Relaxed structures: R-3m KLaS2(10-14) on Pm-3m SrTiO3(100)

2 cells of KLaS2(10-14) on 5 of SrTiO3(100), with [20-2-1] along [012]; the film is strained by +2.1% and −0.6% in the plane and −0.1% along its normal. The learned potential PET-MAD placed the film on the substrate, for up to three pairs of terminations. DFT then relaxed up to 6 Å on each side of the interface, with the rest of the substrate held and the rest of the film rigid, and the same atoms of each slab alone.

The interface (12 K, 12 La, 75 O, 24 S, 25 Sr and 25 Ti atoms), relaxed in r2SCAN+rVV10:
173
Lattice="3.902 7.804 0 -7.804 3.902 0 0 0 50.4" pbc="T T F"
O -1.954 1.948 7.456
O -5.856 5.85 7.456
O -1.954 5.85 7.456
O 1.948 5.85 7.456
O -1.954 9.752 7.456
Sr -7.8 3.904 7.665
Sr -3.898 3.904 7.665
Sr 0.004 3.904 7.665
Sr -3.898 7.806 7.665
Sr 0.004 7.806 7.665
O -0.001 1.949 9.402
Ti -1.95 1.952 9.356
O -5.854 3.9 9.401
O -1.952 3.9 9.401
O 1.95 3.9 9.401
Ti -5.852 5.854 9.356
O -3.903 5.851 9.402
Ti -1.95 5.854 9.356
O -0.001 5.851 9.402
Ti 1.952 5.854 9.356
O -1.952 7.802 9.401
O 1.95 7.802 9.401
O -3.903 9.753 9.402
Ti -1.95 9.756 9.356
O -0.001 9.753 9.402
O -1.952 1.949 11.367
Sr -7.802 3.903 11.41
Sr -3.9 3.903 11.41
Sr 0.002 3.903 11.41
O -5.854 5.851 11.367
O -1.952 5.851 11.367
O 1.95 5.851 11.367
Sr -3.9 7.805 11.41
Sr 0.002 7.805 11.41
O -1.952 9.753 11.367
O -3.902 1.951 13.303
Ti -1.951 1.951 13.303
O 0 1.951 13.303
O -5.853 3.902 13.303
O -1.951 3.902 13.303
O 1.951 3.902 13.303
Ti -5.853 5.853 13.303
O -3.902 5.853 13.303
Ti -1.951 5.853 13.303
O 0 5.853 13.303
Ti 1.951 5.853 13.303
O -1.951 7.804 13.303
O 1.951 7.804 13.303
O -3.902 9.755 13.303
Ti -1.951 9.755 13.303
Sr 0 0 15.254
O -1.951 1.951 15.254
Sr -3.902 3.902 15.254
Sr 0 3.902 15.254
O -5.853 5.853 15.254
O -1.951 5.853 15.254
O 1.951 5.853 15.254
Sr -3.902 7.804 15.254
Sr 0 7.804 15.254
O -1.951 9.755 15.254
O -3.902 1.951 17.205
Ti -1.951 1.951 17.205
O 0 1.951 17.205
O -5.853 3.902 17.205
O -1.951 3.902 17.205
O 1.951 3.902 17.205
Ti -5.853 5.853 17.205
O -3.902 5.853 17.205
Ti -1.951 5.853 17.205
O 0 5.853 17.205
Ti 1.951 5.853 17.205
O -1.951 7.804 17.205
O 1.951 7.804 17.205
O -3.902 9.755 17.205
Ti -1.951 9.755 17.205
Sr 0 0 19.156
O -1.951 1.951 19.156
Sr -3.902 3.902 19.156
Sr 0 3.902 19.156
O -5.853 5.853 19.156
O -1.951 5.853 19.156
O 1.951 5.853 19.156
Sr -3.902 7.804 19.156
Sr 0 7.804 19.156
O -1.951 9.755 19.156
O 0.006 1.92 21.015
Ti -1.961 1.97 21.049
O -1.957 3.909 20.997
O -5.823 3.899 21.125
Ti -1.982 5.841 21.102
O 0.022 5.847 21.097
Ti -5.887 5.891 21.059
Ti 1.921 5.871 21.117
O -5.843 7.789 21.058
O -1.949 7.787 21.114
Ti -1.978 9.744 21.142
O 0.02 9.728 21.121
O -3.896 9.758 21.102
O -3.897 5.848 21.175
O 1.967 7.799 21.184
O -1.841 2.191 22.977
Sr -3.972 3.843 23.034
Sr -7.737 3.88 23.035
O -6.02 5.901 23.042
O 1.975 5.69 23.092
O -1.815 5.76 23.066
Sr -0.137 7.8 23.139
O -1.97 9.731 23.088
Sr 0.021 4.017 23.176
Sr -3.908 7.886 23.163
O 1.997 7.851 24.525
O -3.956 5.741 24.648
Ti -1.942 2.03 24.758
Ti -2.203 5.811 24.933
Ti -5.957 5.907 24.858
O 0.081 9.705 24.887
O 0.002 1.889 25.032
Ti 1.962 6.117 24.981
O -1.993 7.639 25.028
O -5.829 3.867 25.093
O -1.897 3.865 25.073
O -3.849 9.663 25.148
O 0.141 5.913 25.248
O -5.671 7.688 25.195
Ti -1.905 9.832 25.177
S 2.341 7.075 27.449
La -4.35 8.288 27.351
S -1.605 9.362 27.547
La -0.345 6.511 27.623
S -3.116 5.7 27.659
K -2.465 2.709 27.772
K -6.556 4.49 27.773
S 0.616 3.757 27.929
S -4.307 8.324 30.39
S -0.441 6.452 30.519
La 0.684 3.732 30.692
La -3.249 5.666 30.675
K 2.604 7.561 30.672
K -1.345 9.557 30.705
S -6.059 4.883 30.848
S -2.186 2.941 30.85
S 0.603 3.602 33.577
S -3.299 5.553 33.577
La -2.219 2.839 33.734
La -6.121 4.79 33.734
K -0.269 6.742 33.734
K -4.171 8.693 33.734
S 2.763 7.932 33.893
S -1.139 9.883 33.893
S -2.272 2.729 36.633
S -6.174 4.68 36.633
K 0.758 3.918 36.791
K -3.144 5.869 36.791
La 2.71 7.82 36.791
La -1.192 9.771 36.791
S -0.112 7.059 36.95
S -4.014 9.01 36.95
S 2.66 7.733 39.693
S -1.242 9.684 39.693
K -2.122 3.042 39.832
K -6.024 4.993 39.832
S 0.91 4.228 39.944
S -2.992 6.179 39.944
La -0.152 6.979 39.852
La -4.054 8.93 39.852
La 0.823 4.053 42.73
La -3.079 6.004 42.73
S -0.236 6.817 42.708
S -4.138 8.768 42.708
K 2.828 8.059 42.93
K -1.074 10.01 42.93
S -1.93 3.422 42.981
S -5.832 5.373 42.981

The strained slab of R-3m KLaS2(10-14) alone (12 K, 12 La and 24 S atoms), relaxed in r2SCAN+rVV10:
48
Lattice="3.902 7.804 0 -7.804 3.902 0 0 0 28.8" pbc="T T F"
K -2.333 2.62 6.721
K -6.241 4.568 6.723
S 2.421 7.262 6.686
S -1.484 9.213 6.683
S 0.729 3.87 6.949
S -3.175 5.819 6.95
La -0.335 6.634 6.934
La -4.24 8.58 6.933
S -0.43 6.445 9.719
S -4.332 8.394 9.717
La 0.637 3.692 9.806
La -3.266 5.641 9.805
K 2.605 7.632 9.842
K -1.298 9.581 9.833
S -2.174 2.945 9.966
S -6.078 4.895 9.967
S 0.598 3.609 12.713
S -3.304 5.56 12.713
La -2.223 2.847 12.87
La -6.125 4.798 12.87
K -0.273 6.749 12.87
K -4.175 8.7 12.87
S 2.758 7.939 13.029
S -1.144 9.89 13.029
S -2.277 2.737 15.769
S -6.179 4.688 15.769
K 0.754 3.926 15.927
K -3.148 5.877 15.927
La 2.706 7.827 15.927
La -1.196 9.778 15.927
S -0.117 7.067 16.086
S -4.019 9.018 16.086
S 2.656 7.741 18.829
S -1.246 9.692 18.829
K -2.126 3.05 18.968
K -6.028 5.001 18.968
La -0.157 6.987 18.988
La -4.059 8.938 18.988
S 0.906 4.236 19.08
S -2.996 6.187 19.08
S -0.241 6.825 21.844
S -4.142 8.776 21.844
La 0.819 4.06 21.867
La -3.083 6.011 21.867
S -1.934 3.429 22.117
S -5.836 5.38 22.117
K 2.823 8.067 22.066
K -1.079 10.018 22.066

The interface (12 K, 12 La, 75 O, 24 S, 25 Sr and 25 Ti atoms), relaxed in r2SCAN+rVV10:
173
Lattice="3.902 7.804 0 -7.804 3.902 0 0 0 50.4" pbc="T T F"
O -3.856 1.979 7.41
O 0.046 1.979 7.41
O -5.815 3.936 7.404
O -1.913 3.936 7.404
O -3.856 5.881 7.41
O 0.046 5.881 7.41
O -5.815 7.838 7.404
O -1.913 7.838 7.404
O 1.989 7.838 7.404
O -3.856 9.783 7.41
Ti -2.012 1.905 7.498
Ti -5.914 5.807 7.498
Ti -2.012 5.807 7.498
Ti 1.89 5.807 7.498
Ti -2.012 9.709 7.498
Sr -3.937 3.886 9.238
Sr -0.035 3.886 9.238
Sr -3.937 7.788 9.238
Sr -0.035 7.788 9.238
Sr 3.867 7.788 9.238
O -1.932 1.957 9.338
O -5.834 5.859 9.338
O -1.932 5.859 9.338
O 1.97 5.859 9.338
O -1.932 9.761 9.338
Ti -1.994 1.948 11.306
O -3.88 1.952 11.289
O 0.022 1.952 11.289
O -5.825 3.902 11.29
O -1.923 3.902 11.29
Ti -5.896 5.85 11.306
Ti -1.994 5.85 11.306
Ti 1.908 5.85 11.306
O -3.88 5.854 11.289
O 0.022 5.854 11.289
O -5.825 7.804 11.29
O -1.923 7.804 11.29
O 1.979 7.804 11.29
O -3.88 9.755 11.289
Ti -1.994 9.752 11.306
Sr 0 0 13.228
O -1.951 1.951 13.228
Sr -3.902 3.902 13.228
Sr 0 3.902 13.228
O -5.853 5.853 13.228
O -1.951 5.853 13.228
O 1.951 5.853 13.228
Sr -3.902 7.804 13.228
Sr 0 7.804 13.228
O -1.951 9.755 13.228
O -3.902 1.951 15.179
Ti -1.951 1.951 15.179
O 0 1.951 15.179
O -5.853 3.902 15.179
O -1.951 3.902 15.179
O 1.951 3.902 15.179
Ti -5.853 5.853 15.179
O -3.902 5.853 15.179
Ti -1.951 5.853 15.179
O 0 5.853 15.179
Ti 1.951 5.853 15.179
O -1.951 7.804 15.179
O 1.951 7.804 15.179
O -3.902 9.755 15.179
Ti -1.951 9.755 15.179
Sr 0 0 17.13
O -1.951 1.951 17.13
Sr -3.902 3.902 17.13
Sr 0 3.902 17.13
O -5.853 5.853 17.13
O -1.951 5.853 17.13
O 1.951 5.853 17.13
Sr -3.902 7.804 17.13
Sr 0 7.804 17.13
O -1.951 9.755 17.13
O -3.902 1.951 19.081
Ti -1.951 1.951 19.081
O 0 1.951 19.081
O -5.853 3.902 19.081
O -1.951 3.902 19.081
O 1.951 3.902 19.081
Ti -5.853 5.853 19.081
O -3.902 5.853 19.081
Ti -1.951 5.853 19.081
O 0 5.853 19.081
Ti 1.951 5.853 19.081
O -1.951 7.804 19.081
O 1.951 7.804 19.081
O -3.902 9.755 19.081
Ti -1.951 9.755 19.081
O -1.919 1.972 20.987
Sr -3.907 3.863 20.99
Sr -0.011 3.91 20.996
O 1.914 5.827 20.993
Sr -3.891 7.842 20.988
Sr 0.006 7.809 20.992
Sr 3.883 7.792 20.99
O -1.94 9.753 20.999
O -5.836 5.855 21.078
O -1.968 5.859 21.079
O -3.864 9.737 22.836
O -1.964 3.892 22.945
O 1.942 7.807 22.858
O -0.029 9.768 22.862
Ti -2.009 1.94 23.008
O 0.007 1.966 23.046
O 1.954 3.91 22.984
Ti -1.972 5.811 23.022
Ti -5.858 5.897 22.984
Ti 1.999 5.866 23.021
Ti -1.957 9.751 23.049
O -5.875 3.953 23.079
O -0.009 5.832 23.093
O -3.916 5.854 23.104
O -1.929 7.75 23.083
Sr -0.039 3.894 24.745
Sr -0.028 0.122 24.768
O -2.139 1.851 24.84
Sr -3.995 3.838 24.795
O 2.223 6.005 24.826
Sr 0.056 7.694 24.774
Sr -3.841 7.868 24.789
O -1.938 9.754 24.892
O -1.994 5.561 25.136
O -5.916 6.112 25.199
S 0.737 5.602 27.485
La -1.983 5.114 27.58
La -5.935 6.66 27.56
S -3.194 7.653 27.684
S -0.912 2.144 27.756
S -4.768 4.032 27.786
K -0.093 8.87 27.895
K -4.097 10.565 27.911
S -2.056 4.798 30.542
S -5.961 6.694 30.535
La -0.956 2.107 30.695
La -4.85 4.041 30.732
K 0.966 5.935 30.714
K -2.956 7.903 30.793
S 0.119 9.114 30.903
S -3.787 11.075 30.899
S -1.012 1.98 33.621
S -4.913 3.931 33.621
K -1.883 5.12 33.779
K -5.785 7.071 33.779
La 0.069 9.022 33.778
La -3.833 10.973 33.778
S 1.148 6.31 33.938
S -2.754 8.261 33.938
S 0.015 8.911 36.678
S -3.887 10.863 36.678
K -0.856 2.297 36.835
K -4.758 4.248 36.835
La 1.096 6.198 36.835
La -2.806 8.149 36.835
S -1.727 5.437 36.994
S -5.629 7.388 36.994
S 1.046 6.112 39.737
S -2.856 8.063 39.737
La -1.767 5.358 39.896
La -5.669 7.309 39.896
K 0.166 9.224 39.877
K -3.736 11.175 39.877
S -0.704 2.607 39.989
S -4.606 4.558 39.989
La -0.791 2.431 42.775
La -4.693 4.382 42.775
S -1.85 5.196 42.752
S -5.752 7.147 42.752
S -3.544 1.8 43.025
S -7.446 3.751 43.025
K 1.213 6.438 42.974
K -2.689 8.389 42.974
